Relaxed structures from a DFT study of W on an inner site of N in free-standing monolayer WSi2N4

They can include metastable forms and reference structures, such as a clean host or a free molecule. Learned potentials proposed many of the starting structures, and made any amorphous part.

A slab (N143Si72W37, charge +2, net moment 1 μB), relaxed in r2SCAN+rVV10:
252
Lattice="17.354 0 0 -8.677 15.029 0 0 0 23" pbc="T T F"
N 1.457 0.833 7.418
N 4.351 0.835 7.446
N 15.905 0.834 7.446
N 2.897 3.343 7.444
N 0.003 3.351 7.418
N -1.443 5.868 7.425
N 1.452 5.856 7.446
N -5.764 13.35 7.425
N 7.244 0.839 7.467
N 10.136 0.842 7.489
N 13.019 0.837 7.483
N 5.79 3.342 7.459
N 8.682 3.342 7.474
N 11.572 3.34 7.479
N 14.463 3.34 7.464
N 4.343 5.849 7.459
N 7.233 5.846 7.47
N 10.124 5.845 7.474
N 13.017 5.845 7.47
N -2.886 8.361 7.456
N 0.011 8.367 7.454
N 2.902 8.36 7.467
N 5.789 8.353 7.474
N 8.677 8.351 7.474
N 11.571 8.351 7.47
N -4.326 10.855 7.456
N -1.43 10.864 7.461
N 1.464 10.867 7.474
N 4.35 10.863 7.489
N 7.232 10.857 7.479
N 10.124 10.856 7.47
N -2.872 13.361 7.454
N 0.02 13.368 7.474
N 2.909 13.369 7.496
N 5.788 13.362 7.483
N 8.678 13.36 7.464
Si 0.01 1.676 7.886
Si 2.9 1.67 7.919
Si 5.793 1.671 7.935
Si 14.467 1.671 7.939
Si -1.439 4.196 7.893
Si 1.45 4.182 7.919
Si 4.342 4.177 7.931
Si 7.233 4.176 7.947
Si 13.017 4.177 7.948
Si -2.888 6.691 7.929
Si 0.006 6.695 7.92
Si 2.897 6.686 7.935
Si 5.786 6.681 7.947
Si 11.57 6.681 7.949
Si -4.333 9.188 7.939
Si -1.437 9.195 7.935
Si 1.457 9.196 7.944
Si 10.124 9.184 7.949
Si -5.773 11.687 7.929
Si -2.879 11.693 7.935
Si 0.014 11.698 7.948
Si 8.679 11.69 7.948
Si -7.209 14.19 7.893
Si -4.322 14.193 7.92
Si -1.431 14.198 7.943
Si 7.234 14.199 7.939
Si 8.685 1.674 7.955
Si 11.577 1.675 7.967
Si 10.125 4.176 7.954
Si 8.677 6.68 7.951
Si 4.346 9.189 7.955
Si 7.233 9.185 7.954
Si 2.905 11.697 7.964
Si 5.793 11.694 7.967
Si 1.459 14.202 7.964
Si 4.35 14.201 7.973
N 0.002 1.672 9.623
N -1.436 4.248 9.63
N -7.163 14.167 9.63
N 14.462 1.65 9.693
N 2.892 1.66 9.657
N 5.791 1.67 9.677
N 8.688 1.673 9.697
N 11.596 1.679 9.715
N 1.438 4.18 9.657
N 4.338 4.175 9.673
N 7.231 4.174 9.69
N 10.126 4.171 9.698
N 13.013 4.163 9.694
N -2.898 6.697 9.672
N 0.003 6.703 9.664
N 2.895 6.686 9.677
N 5.783 6.68 9.69
N 8.673 6.677 9.693
N 11.564 6.676 9.69
N -4.337 9.185 9.681
N -1.441 9.196 9.678
N 1.456 9.197 9.686
N 4.346 9.193 9.697
N 7.228 9.19 9.698
N 10.117 9.182 9.69
N -5.772 11.676 9.672
N -2.88 11.689 9.678
N 0.014 11.698 9.69
N 2.911 11.703 9.707
N 5.806 11.708 9.715
N 8.665 11.694 9.694
N -4.317 14.186 9.664
N -1.43 14.197 9.686
N 1.467 14.204 9.707
N 4.365 14.21 9.726
N 7.213 14.205 9.693
W -1.44 2.58 10.84
W -8.61 14.998 10.841
W 5.794 -0.001 10.923
W 8.685 0.004 10.943
W 1.423 2.492 10.911
W 4.332 2.502 10.912
W 7.23 2.503 10.935
W -2.901 5.037 10.915
W 0.002 5.035 10.898
W 2.887 5.006 10.912
W 5.779 5.007 10.932
W 8.672 5.008 10.941
W 11.569 5.008 10.943
W -4.343 7.521 10.929
W -1.446 7.526 10.92
W 1.449 7.523 10.923
W 4.336 7.515 10.935
W 7.226 7.512 10.941
W 10.119 7.512 10.937
W -5.782 10.013 10.929
W -2.888 10.022 10.927
W 0.005 10.027 10.932
W 2.9 10.025 10.943
W 8.675 10.02 10.943
W -7.212 12.504 10.915
W -4.329 12.519 10.92
W -1.438 12.526 10.932
W 1.458 12.531 10.947
W -5.762 15.019 10.898
W 11.586 0.009 10.963
W 14.49 0.017 10.974
W 10.132 2.507 10.951
W 13.043 2.512 10.967
W 5.79 10.026 10.951
W 4.355 12.535 10.963
W 7.251 12.545 10.967
N 2.872 1.658 12.133
N -1.455 4.22 12.137
N 1.426 4.164 12.133
N -7.197 14.165 12.137
N 5.772 1.666 12.171
N 8.674 1.671 12.189
N 11.586 1.678 12.207
N 4.32 4.165 12.169
N 7.22 4.17 12.183
N 10.12 4.175 12.193
N 13.026 4.183 12.194
N -2.894 6.69 12.172
N -0.001 6.685 12.161
N 2.882 6.671 12.171
N 5.775 6.673 12.183
N 8.671 6.676 12.187
N 11.567 6.681 12.183
N -4.337 9.185 12.177
N -1.444 9.188 12.175
N 1.447 9.186 12.179
N 4.338 9.182 12.189
N 7.229 9.183 12.193
N 10.122 9.182 12.183
N -5.777 11.683 12.172
N -2.889 11.689 12.175
N 0.004 11.692 12.184
N 2.899 11.693 12.197
N 5.8 11.701 12.207
N 8.689 11.695 12.194
N -4.335 14.191 12.161
N -1.445 14.195 12.179
N 1.452 14.199 12.197
N 4.358 14.206 12.217
N 14.624 1.652 12.306
N 7.296 14.344 12.306
W -0.504 1.379 12.818
Si 2.819 1.657 13.849
Si 1.398 4.118 13.849
Si 5.744 1.663 13.912
Si 8.649 1.668 13.929
Si 11.538 1.674 13.945
Si -1.477 4.156 13.876
Si 4.304 4.155 13.909
Si 7.206 4.166 13.924
Si 10.102 4.175 13.933
Si 12.992 4.184 13.936
Si 2.865 6.649 13.912
Si -2.901 6.677 13.913
Si -0.012 6.661 13.9
Si 5.764 6.663 13.924
Si 8.663 6.672 13.928
Si 11.558 6.681 13.923
Si -4.343 9.182 13.918
Si -1.452 9.179 13.916
Si 1.435 9.17 13.92
Si 4.322 9.161 13.93
Si 7.221 9.166 13.933
Si 10.118 9.174 13.923
Si -5.791 11.683 13.913
Si -2.9 11.688 13.916
Si -0.01 11.684 13.924
Si 2.88 11.676 13.936
Si 5.772 11.661 13.945
Si 8.673 11.664 13.936
Si -7.262 14.178 13.876
Si -4.361 14.193 13.9
Si -1.465 14.192 13.92
Si 1.428 14.19 13.936
Si 4.317 14.182 13.956
Si 14.425 1.668 14.091
Si 7.21 14.164 14.091
N 1.283 0.856 14.253
N -0.064 3.188 14.252
N 4.276 0.835 14.373
N 7.197 0.833 14.399
N 10.097 0.834 14.415
N 2.84 3.31 14.37
N 5.753 3.33 14.396
N 8.655 3.337 14.409
N 11.552 3.343 14.419
N 14.438 3.354 14.446
N -1.458 5.82 14.38
N 1.414 5.791 14.373
N 4.314 5.822 14.396
N 7.214 5.835 14.405
N 10.112 5.844 14.409
N 13.005 5.85 14.405
N -2.897 8.344 14.397
N -0.011 8.33 14.393
N 2.874 8.322 14.399
N 5.771 8.333 14.409
N 8.671 8.341 14.409
N 11.565 8.348 14.402
N -1.456 10.849 14.399
N 1.434 10.841 14.407
N 4.324 10.833 14.415
N 7.225 10.838 14.419
N 10.122 10.843 14.404
N -4.346 10.853 14.397
N 2.874 13.349 14.42
N 8.677 13.332 14.446
N -5.812 13.362 14.38
N -2.915 13.36 14.393
N -0.018 13.355 14.407
N 12.974 0.826 14.452
N 5.756 13.328 14.452
N 15.844 0.799 14.689
Si 0.055 1.703 15.582

A slab (N143Si72W37, charge +1), relaxed in r2SCAN+rVV10:
252
Lattice="17.354 0 0 -8.677 15.029 0 0 0 23" pbc="T T F"
N 1.457 0.832 7.427
N 0.003 3.351 7.427
N -1.443 5.868 7.433
N -5.763 13.35 7.432
N 4.35 0.835 7.453
N 7.244 0.839 7.473
N 10.136 0.842 7.497
N 13.019 0.837 7.492
N 15.905 0.834 7.454
N 2.897 3.343 7.451
N 5.791 3.342 7.466
N 8.682 3.342 7.481
N 11.572 3.34 7.487
N 14.463 3.34 7.473
N 4.343 5.849 7.466
N 7.233 5.846 7.477
N 10.124 5.845 7.481
N 13.017 5.845 7.478
N 1.452 5.855 7.454
N -2.886 8.36 7.463
N 0.011 8.367 7.46
N 2.902 8.359 7.474
N 5.789 8.353 7.481
N 8.677 8.351 7.481
N 11.571 8.351 7.477
N -4.326 10.855 7.463
N -1.429 10.864 7.467
N 1.464 10.867 7.481
N 4.351 10.863 7.496
N 7.232 10.857 7.486
N 10.124 10.856 7.477
N -2.872 13.361 7.46
N 0.02 13.368 7.481
N 2.909 13.369 7.504
N 5.788 13.362 7.492
N 8.678 13.36 7.472
Si 0.01 1.676 7.901
Si 2.901 1.671 7.935
Si -1.439 4.196 7.909
Si 1.451 4.182 7.935
Si 4.342 4.177 7.947
Si -2.888 6.691 7.944
Si 0.007 6.695 7.936
Si -5.773 11.687 7.944
Si -7.209 14.19 7.909
Si -4.322 14.193 7.935
Si 5.793 1.672 7.95
Si 8.684 1.675 7.97
Si 11.577 1.676 7.983
Si 14.467 1.671 7.955
Si 7.233 4.176 7.962
Si 10.125 4.177 7.97
Si 13.017 4.177 7.964
Si 2.898 6.686 7.951
Si 5.787 6.681 7.962
Si 8.677 6.68 7.966
Si 11.57 6.681 7.964
Si -4.332 9.188 7.955
Si -1.437 9.195 7.95
Si 1.457 9.195 7.958
Si 4.346 9.189 7.97
Si 7.233 9.185 7.97
Si 10.124 9.184 7.964
Si -2.879 11.693 7.95
Si 0.014 11.698 7.963
Si 2.905 11.697 7.98
Si 5.793 11.693 7.982
Si 8.679 11.69 7.963
Si -1.432 14.198 7.958
Si 1.459 14.202 7.98
Si 4.35 14.201 7.989
Si 7.234 14.199 7.955
N 0.002 1.671 9.634
N -1.436 4.249 9.642
N -7.162 14.167 9.641
N 14.462 1.65 9.705
N 2.892 1.66 9.669
N 5.791 1.67 9.687
N 8.688 1.673 9.708
N 11.595 1.679 9.726
N 1.437 4.18 9.669
N 4.338 4.175 9.684
N 7.231 4.174 9.7
N 10.126 4.171 9.709
N 13.013 4.164 9.705
N -2.897 6.698 9.683
N 0.004 6.703 9.674
N 2.895 6.686 9.688
N 5.783 6.68 9.7
N 8.673 6.678 9.704
N 11.565 6.676 9.702
N -4.337 9.186 9.692
N -1.44 9.196 9.688
N 1.456 9.197 9.696
N 4.346 9.193 9.708
N 7.229 9.189 9.709
N 10.118 9.182 9.701
N -5.772 11.676 9.682
N -2.88 11.689 9.688
N 0.014 11.698 9.7
N 2.91 11.702 9.718
N 5.805 11.708 9.726
N 8.666 11.693 9.705
N -4.316 14.186 9.674
N -1.43 14.196 9.696
N 1.466 14.204 9.718
N 4.365 14.21 9.739
N 7.213 14.205 9.705
W 1.42 2.49 10.927
W 4.333 2.502 10.926
W 7.229 2.504 10.949
W -1.44 2.582 10.853
W -2.901 5.038 10.929
W 0.004 5.036 10.912
W 2.886 5.007 10.926
W 5.778 5.006 10.946
W -4.341 7.521 10.943
W -1.445 7.528 10.934
W 1.449 7.523 10.936
W 4.336 7.514 10.949
W -5.781 10.014 10.943
W -2.888 10.022 10.941
W 0.006 10.026 10.945
W -7.211 12.503 10.929
W -4.327 12.519 10.933
W -1.438 12.526 10.945
W -8.607 14.996 10.853
W -5.76 15.02 10.912
W -2.884 15.027 10.936
W 8.685 0.003 10.956
W 11.585 0.009 10.977
W 14.489 0.016 10.988
W 10.13 2.507 10.965
W 13.044 2.512 10.981
W 8.673 5.007 10.955
W 11.569 5.009 10.957
W 7.227 7.513 10.955
W 10.119 7.512 10.951
W 2.899 10.025 10.956
W 5.79 10.025 10.965
W 8.676 10.02 10.957
W 1.456 12.53 10.96
W 4.354 12.533 10.977
W 7.251 12.545 10.981
N 2.874 1.657 12.151
N 5.772 1.666 12.188
N 8.674 1.671 12.206
N 11.586 1.677 12.224
N -1.454 4.22 12.153
N 1.426 4.166 12.151
N 4.32 4.165 12.186
N 7.221 4.171 12.201
N 10.121 4.175 12.21
N 13.026 4.183 12.21
N -2.894 6.691 12.189
N -0.001 6.686 12.178
N 2.882 6.671 12.189
N 5.776 6.673 12.201
N 8.671 6.677 12.204
N 11.567 6.681 12.199
N -4.337 9.186 12.195
N -1.444 9.188 12.192
N 1.447 9.186 12.197
N 4.338 9.182 12.206
N 7.23 9.183 12.21
N 10.123 9.182 12.199
N -5.776 11.683 12.188
N -2.888 11.69 12.192
N 0.004 11.692 12.201
N 2.899 11.692 12.213
N 5.799 11.7 12.223
N 8.69 11.695 12.21
N -7.196 14.164 12.152
N -4.334 14.19 12.178
N -1.445 14.195 12.196
N 1.452 14.199 12.213
N 4.358 14.206 12.232
N 14.622 1.651 12.32
N 7.294 14.342 12.32
W -0.505 1.379 12.825
Si 2.821 1.659 13.863
Si 5.745 1.663 13.924
Si 8.649 1.668 13.942
Si 1.4 4.12 13.864
Si -1.476 4.157 13.889
Si 4.305 4.156 13.922
Si 7.206 4.167 13.937
Si 10.102 4.176 13.946
Si 12.992 4.184 13.948
Si 2.866 6.649 13.925
Si -2.901 6.678 13.926
Si -0.011 6.662 13.913
Si 5.765 6.663 13.937
Si 8.663 6.672 13.941
Si 11.558 6.681 13.936
Si -4.343 9.182 13.931
Si -1.451 9.179 13.928
Si 1.435 9.17 13.933
Si 4.323 9.161 13.942
Si 7.221 9.166 13.946
Si 10.118 9.174 13.935
Si -5.791 11.684 13.925
Si -2.9 11.688 13.928
Si -0.009 11.684 13.937
Si 2.88 11.676 13.948
Si 8.673 11.664 13.947
Si -7.262 14.178 13.888
Si -4.36 14.194 13.913
Si -1.464 14.192 13.932
Si 1.428 14.191 13.948
Si 11.538 1.674 13.958
Si 5.772 11.661 13.957
Si 4.318 14.182 13.968
Si 14.426 1.668 14.101
Si 7.211 14.164 14.1
N 1.283 0.857 14.27
N -0.063 3.19 14.273
N 4.277 0.835 14.394
N 7.198 0.833 14.42
N 10.098 0.834 14.435
N 2.841 3.31 14.391
N 5.753 3.33 14.417
N 8.656 3.338 14.43
N 11.552 3.343 14.439
N -1.457 5.82 14.4
N 1.415 5.793 14.394
N 4.314 5.823 14.417
N 7.215 5.836 14.427
N 10.113 5.844 14.429
N 13.006 5.85 14.425
N -2.897 8.344 14.418
N -0.01 8.33 14.414
N 2.874 8.323 14.42
N 5.772 8.333 14.43
N 8.671 8.341 14.429
N 11.566 8.348 14.423
N -1.456 10.849 14.419
N 1.434 10.842 14.427
N 4.325 10.834 14.435
N 7.225 10.839 14.439
N 10.123 10.844 14.424
N -4.346 10.854 14.417
N 2.875 13.35 14.439
N -5.812 13.363 14.399
N -2.914 13.36 14.413
N -0.017 13.356 14.427
N 12.975 0.826 14.471
N 14.438 3.354 14.465
N 5.756 13.329 14.471
N 8.677 13.333 14.463
N 15.846 0.799 14.702
Si 0.056 1.702 15.573

A slab (N143Si72W37, charge +1, net moment 2 μB), relaxed in r2SCAN+rVV10:
252
Lattice="17.354 0 0 -8.677 15.029 0 0 0 23" pbc="T T F"
N 1.456 0.832 7.403
N 4.349 0.834 7.434
N 15.904 0.833 7.423
N 2.898 3.343 7.428
N 5.79 3.342 7.447
N 14.461 3.341 7.444
N 0.002 3.351 7.403
N 4.343 5.849 7.447
N -1.444 5.863 7.419
N 1.451 5.855 7.434
N -2.888 8.358 7.445
N 0.009 8.363 7.443
N -4.329 10.855 7.445
N -1.434 10.862 7.448
N -5.768 13.352 7.419
N -2.877 13.361 7.443
N 8.678 13.358 7.444
N 7.242 0.838 7.453
N 10.133 0.841 7.472
N 13.016 0.835 7.459
N 8.681 3.342 7.459
N 11.572 3.34 7.463
N 7.233 5.846 7.455
N 10.124 5.845 7.459
N 13.016 5.845 7.457
N 2.901 8.358 7.453
N 5.788 8.353 7.46
N 8.677 8.351 7.459
N 11.57 8.35 7.456
N 1.46 10.864 7.459
N 4.348 10.861 7.472
N 7.232 10.857 7.463
N 10.123 10.856 7.457
N 0.015 13.366 7.459
N 2.904 13.366 7.474
N 5.785 13.36 7.459
Si 0.006 1.674 7.874
Si 2.899 1.67 7.905
Si 5.792 1.672 7.93
Si 8.684 1.674 7.948
Si 14.464 1.67 7.926
Si -1.442 4.191 7.891
Si 1.449 4.181 7.905
Si 4.342 4.177 7.927
Si 7.233 4.176 7.94
Si 10.125 4.176 7.947
Si 13.017 4.176 7.941
Si -2.89 6.689 7.927
Si 0.004 6.691 7.919
Si 2.897 6.686 7.93
Si 5.787 6.681 7.94
Si 8.677 6.68 7.944
Si 11.569 6.681 7.943
Si -4.335 9.187 7.935
Si -1.439 9.193 7.931
Si 1.455 9.193 7.938
Si 4.345 9.189 7.948
Si 7.233 9.186 7.948
Si 10.124 9.184 7.943
Si -5.776 11.688 7.927
Si -2.882 11.692 7.931
Si 0.011 11.696 7.941
Si 8.678 11.691 7.941
Si -7.215 14.19 7.892
Si -4.326 14.192 7.919
Si -1.435 14.198 7.938
Si 7.232 14.197 7.926
Si 11.577 1.674 7.956
Si 2.902 11.696 7.954
Si 5.791 11.695 7.956
Si 1.457 14.2 7.954
Si 4.347 14.199 7.958
N 0.005 1.673 9.605
N 2.89 1.672 9.643
N -1.441 4.23 9.627
N 1.447 4.172 9.642
N -7.18 14.172 9.627
N 5.789 1.67 9.668
N 8.686 1.673 9.685
N 11.595 1.679 9.7
N 14.461 1.656 9.668
N 4.338 4.175 9.665
N 7.231 4.174 9.678
N 10.127 4.172 9.686
N 13.015 4.163 9.683
N -2.896 6.692 9.665
N 0.002 6.693 9.658
N 2.894 6.684 9.668
N 5.784 6.68 9.678
N 8.674 6.678 9.682
N 11.566 6.676 9.681
N -4.338 9.185 9.673
N -1.442 9.192 9.669
N 1.454 9.193 9.675
N 4.345 9.192 9.685
N 7.23 9.19 9.686
N 10.118 9.184 9.681
N -5.776 11.681 9.665
N -2.884 11.689 9.669
N 0.011 11.696 9.679
N 2.908 11.701 9.692
N 5.805 11.708 9.7
N 8.666 11.695 9.683
N -4.326 14.19 9.658
N -1.435 14.197 9.675
N 1.463 14.202 9.692
N 4.361 14.208 9.704
N 7.219 14.201 9.669
W -1.43 2.55 10.833
W -8.63 15.021 10.834
W 5.789 0 10.917
W 8.684 0.003 10.933
W 11.586 0.009 10.948
W 14.495 0.019 10.949
W 1.43 2.496 10.883
W 4.333 2.503 10.909
W 7.23 2.504 10.927
W 10.132 2.506 10.94
W -2.897 5.026 10.912
W -0.002 5.02 10.896
W 2.888 5.007 10.909
W 5.78 5.007 10.925
W 8.675 5.008 10.932
W 11.571 5.008 10.935
W -4.34 7.518 10.923
W -1.446 7.523 10.915
W 1.448 7.519 10.917
W 4.337 7.515 10.927
W 7.228 7.514 10.932
W 10.12 7.513 10.93
W -5.783 10.016 10.923
W -2.889 10.021 10.921
W 0.004 10.024 10.924
W 2.898 10.024 10.933
W 5.79 10.027 10.94
W 8.676 10.022 10.935
W -7.219 12.513 10.912
W -4.331 12.521 10.915
W -1.441 12.526 10.924
W 1.455 12.53 10.936
W 4.354 12.535 10.948
W -5.777 15.022 10.896
W 13.046 2.51 10.956
W 7.25 12.548 10.956
N 2.864 1.665 12.136
N -1.449 4.197 12.139
N 1.428 4.153 12.136
N -7.214 14.181 12.14
N 5.773 1.667 12.168
N 8.675 1.671 12.182
N 11.586 1.676 12.196
N 4.323 4.166 12.167
N 7.222 4.172 12.179
N 10.122 4.175 12.186
N 13.028 4.179 12.189
N -2.892 6.686 12.169
N -0.001 6.677 12.158
N 2.883 6.672 12.168
N 5.777 6.674 12.179
N 8.672 6.677 12.182
N 11.568 6.681 12.178
N -4.338 9.185 12.174
N -1.445 9.186 12.171
N 1.447 9.183 12.174
N 4.338 9.183 12.182
N 7.23 9.184 12.186
N 10.123 9.183 12.178
N -5.78 11.687 12.169
N -2.89 11.69 12.171
N 0.002 11.691 12.178
N 2.899 11.693 12.187
N 5.798 11.701 12.196
N 8.687 11.698 12.189
N -4.342 14.195 12.158
N -1.447 14.195 12.174
N 1.452 14.198 12.187
N 4.362 14.208 12.2
N 14.641 1.659 12.285
N 7.311 14.356 12.284
W -0.466 1.402 12.949
Si 2.834 1.665 13.856
Si 5.752 1.665 13.905
Si 8.654 1.669 13.918
Si 11.543 1.674 13.929
Si -1.473 4.15 13.873
Si 1.413 4.127 13.856
Si 4.315 4.162 13.903
Si 7.212 4.169 13.915
Si 10.106 4.176 13.922
Si 12.994 4.185 13.927
Si -2.899 6.676 13.906
Si -0.011 6.661 13.893
Si 2.871 6.654 13.905
Si 5.77 6.667 13.915
Si 8.666 6.673 13.918
Si 11.56 6.681 13.914
Si -4.342 9.183 13.911
Si -1.451 9.179 13.907
Si 1.437 9.172 13.91
Si 4.326 9.166 13.918
Si 7.223 9.169 13.923
Si 10.12 9.176 13.914
Si -5.792 11.686 13.906
Si -2.9 11.689 13.908
Si -0.008 11.685 13.914
Si 2.883 11.679 13.922
Si 5.775 11.665 13.929
Si 8.675 11.666 13.927
Si -7.266 14.184 13.873
Si -4.361 14.194 13.894
Si -1.462 14.193 13.91
Si 1.432 14.191 13.922
Si 4.324 14.186 13.934
Si 14.433 1.676 14.063
Si 7.222 14.166 14.062
N 1.304 0.866 14.293
N -0.044 3.202 14.292
N 4.284 0.837 14.375
N 7.203 0.834 14.398
N 10.102 0.834 14.41
N 12.982 0.83 14.435
N 2.854 3.318 14.378
N 5.76 3.332 14.397
N 8.66 3.338 14.407
N 11.554 3.343 14.415
N -1.455 5.818 14.38
N 1.42 5.797 14.375
N 4.319 5.827 14.397
N 7.218 5.837 14.405
N 10.115 5.844 14.406
N 13.006 5.851 14.404
N -2.896 8.344 14.397
N -0.009 8.33 14.391
N 2.877 8.326 14.398
N 5.774 8.336 14.407
N 8.672 8.343 14.406
N 11.566 8.348 14.402
N -1.454 10.85 14.398
N 1.436 10.843 14.403
N 4.327 10.837 14.41
N 7.225 10.84 14.415
N 10.124 10.844 14.404
N -4.345 10.855 14.397
N 5.763 13.333 14.435
N 8.681 13.33 14.45
N -5.813 13.366 14.38
N -2.913 13.362 14.391
N -0.015 13.357 14.403
N 2.88 13.353 14.412
N 14.438 3.359 14.45
N 15.83 0.79 14.713
Si 0.066 1.708 15.597

A slab (N143Si72W37, net moment 1 μB), relaxed in r2SCAN+rVV10:
252
Lattice="17.354 0 0 -8.677 15.029 0 0 0 23" pbc="T T F"
N 1.456 0.832 7.417
N 4.347 0.835 7.444
N 15.904 0.833 7.432
N 2.895 3.342 7.445
N 0.002 3.35 7.417
N -1.445 5.864 7.425
N 1.45 5.853 7.445
N 0.008 8.362 7.449
N -5.768 13.351 7.424
N -2.878 13.36 7.449
N 8.678 13.358 7.45
N 7.24 0.838 7.459
N 10.132 0.84 7.476
N 13.013 0.834 7.459
N 5.788 3.341 7.454
N 8.68 3.342 7.465
N 11.571 3.34 7.469
N 14.461 3.342 7.45
N 4.341 5.848 7.455
N 7.232 5.846 7.462
N 10.124 5.844 7.465
N 13.016 5.845 7.463
N -2.888 8.358 7.451
N 2.899 8.357 7.46
N 5.788 8.352 7.465
N 8.677 8.35 7.465
N 11.57 8.35 7.462
N -4.33 10.854 7.451
N -1.435 10.861 7.454
N 1.458 10.863 7.464
N 4.346 10.86 7.476
N 7.231 10.857 7.469
N 10.123 10.855 7.463
N 0.013 13.365 7.464
N 2.901 13.364 7.477
N 5.782 13.359 7.459
Si 0.007 1.674 7.901
Si 2.896 1.669 7.937
Si 5.789 1.671 7.946
Si 14.464 1.67 7.937
Si -1.441 4.19 7.914
Si 1.447 4.179 7.937
Si 4.339 4.175 7.944
Si -2.888 6.687 7.94
Si 0.004 6.689 7.934
Si 2.895 6.683 7.946
Si -4.334 9.187 7.948
Si -1.44 9.191 7.945
Si -5.776 11.689 7.94
Si -2.883 11.692 7.944
Si -7.215 14.192 7.914
Si -4.328 14.193 7.934
Si 7.231 14.196 7.938
Si 8.682 1.673 7.96
Si 11.577 1.672 7.967
Si 7.231 4.175 7.954
Si 10.125 4.175 7.959
Si 13.018 4.175 7.955
Si 5.785 6.68 7.954
Si 8.677 6.68 7.956
Si 11.57 6.68 7.956
Si 1.453 9.192 7.951
Si 4.343 9.188 7.96
Si 7.232 9.186 7.959
Si 10.124 9.185 7.956
Si 0.01 11.695 7.953
Si 2.901 11.695 7.965
Si 5.79 11.695 7.967
Si 8.678 11.692 7.954
Si -1.437 14.197 7.951
Si 1.455 14.199 7.965
Si 4.345 14.198 7.967
N 0.006 1.673 9.625
N -1.44 4.235 9.64
N -7.176 14.17 9.64
N 2.892 1.658 9.667
N 5.79 1.669 9.679
N 8.686 1.672 9.694
N 11.592 1.677 9.707
N 14.45 1.652 9.672
N 1.435 4.181 9.667
N 4.337 4.174 9.677
N 7.231 4.174 9.688
N 10.127 4.171 9.695
N 13.015 4.164 9.692
N -2.896 6.692 9.675
N 0.002 6.697 9.669
N 2.894 6.685 9.68
N 5.784 6.681 9.688
N 8.674 6.678 9.691
N 11.566 6.676 9.69
N -4.337 9.185 9.682
N -1.442 9.193 9.679
N 1.453 9.194 9.685
N 4.344 9.191 9.694
N 7.229 9.19 9.695
N 10.118 9.184 9.69
N -5.775 11.68 9.675
N -2.883 11.689 9.679
N 0.01 11.695 9.688
N 2.905 11.699 9.7
N 5.801 11.706 9.707
N 8.667 11.695 9.692
N -4.323 14.187 9.669
N -1.435 14.195 9.685
N 1.46 14.201 9.7
N 4.354 14.204 9.709
N 7.209 14.194 9.672
W -1.44 2.539 10.841
W -8.645 15.018 10.841
W 8.683 0.002 10.943
W 1.422 2.491 10.933
W 4.333 2.501 10.921
W 7.23 2.504 10.938
W 10.131 2.505 10.949
W -2.895 5.026 10.922
W 0.001 5.025 10.91
W 2.886 5.007 10.921
W 5.779 5.007 10.936
W 8.675 5.008 10.942
W 11.571 5.007 10.944
W -4.34 7.518 10.933
W -1.446 7.523 10.926
W 1.447 7.52 10.929
W 4.337 7.515 10.938
W 7.228 7.514 10.942
W 10.12 7.513 10.939
W -5.782 10.017 10.933
W -2.889 10.021 10.932
W 0.004 10.024 10.935
W 2.897 10.024 10.943
W 5.789 10.027 10.949
W 8.676 10.023 10.944
W -7.219 12.514 10.921
W -4.331 12.521 10.926
W -1.44 12.526 10.935
W 1.454 12.529 10.945
W -5.772 15.023 10.91
W -2.887 15.027 10.928
W 11.583 0.007 10.956
W 14.489 0.016 10.954
W 13.045 2.507 10.963
W 4.351 12.533 10.956
W 7.247 12.549 10.963
N -1.451 4.193 12.148
N -7.217 14.181 12.147
N 2.88 1.656 12.154
N 5.776 1.667 12.18
N 8.676 1.671 12.192
N 11.584 1.674 12.204
N 1.428 4.171 12.155
N 4.325 4.167 12.179
N 7.224 4.172 12.189
N 10.122 4.174 12.195
N 13.027 4.179 12.197
N -2.894 6.686 12.179
N -0.001 6.683 12.172
N 2.885 6.674 12.18
N 5.778 6.676 12.189
N 8.673 6.678 12.191
N 11.568 6.68 12.187
N -4.338 9.185 12.184
N -1.445 9.187 12.183
N 1.446 9.185 12.186
N 4.338 9.184 12.192
N 7.23 9.184 12.195
N 10.123 9.183 12.187
N -5.78 11.685 12.179
N -2.89 11.689 12.182
N 0.003 11.691 12.189
N 2.897 11.692 12.197
N 5.796 11.7 12.204
N 8.687 11.697 12.197
N -4.336 14.192 12.172
N -1.446 14.194 12.186
N 1.451 14.198 12.197
N 4.357 14.205 12.207
N 14.632 1.653 12.288
N 7.301 14.351 12.288
W -0.455 1.409 12.915
Si 2.831 1.662 13.869
Si 5.753 1.664 13.914
Si 8.657 1.668 13.926
Si 11.55 1.673 13.936
Si -1.464 4.145 13.882
Si 1.409 4.126 13.87
Si 4.312 4.16 13.912
Si 7.212 4.168 13.923
Si 10.109 4.175 13.929
Si 13 4.181 13.933
Si -2.896 6.674 13.914
Si -0.009 6.66 13.906
Si 2.871 6.656 13.915
Si 5.769 6.667 13.923
Si 8.667 6.674 13.925
Si 11.562 6.68 13.921
Si -4.341 9.183 13.918
Si -1.45 9.179 13.917
Si 1.438 9.173 13.92
Si 4.327 9.169 13.926
Si 7.223 9.172 13.929
Si 10.12 9.178 13.921
Si -5.792 11.69 13.913
Si -2.899 11.689 13.917
Si -0.007 11.686 13.923
Si 2.885 11.681 13.93
Si 5.777 11.671 13.936
Si 8.675 11.674 13.933
Si -7.266 14.194 13.881
Si -4.36 14.196 13.905
Si -1.461 14.193 13.92
Si 1.435 14.192 13.93
Si 4.329 14.189 13.94
Si 14.45 1.671 14.067
Si 7.225 14.184 14.067
N 1.326 0.857 14.322
N -0.041 3.227 14.323
N 4.293 0.837 14.395
N 7.207 0.834 14.412
N 10.106 0.835 14.423
N 12.986 0.831 14.445
N 2.856 3.319 14.392
N 5.762 3.333 14.41
N 8.662 3.338 14.419
N 11.556 3.342 14.426
N -1.455 5.82 14.392
N 1.425 5.805 14.395
N 4.321 5.829 14.41
N 7.219 5.838 14.417
N 10.115 5.844 14.418
N 13.007 5.85 14.415
N -2.896 8.344 14.41
N -0.008 8.334 14.408
N 2.88 8.33 14.413
N 5.775 8.338 14.419
N 8.673 8.344 14.418
N 11.566 8.348 14.414
N 1.438 10.845 14.417
N 4.329 10.84 14.423
N 7.226 10.842 14.426
N 10.123 10.845 14.415
N -4.345 10.855 14.41
N -1.453 10.851 14.412
N 5.766 13.336 14.445
N -5.811 13.364 14.391
N -2.91 13.361 14.407
N -0.012 13.357 14.417
N 2.882 13.354 14.424
N 14.44 3.357 14.459
N 8.68 13.333 14.458
N 15.834 0.793 14.736
Si 0.066 1.707 15.583
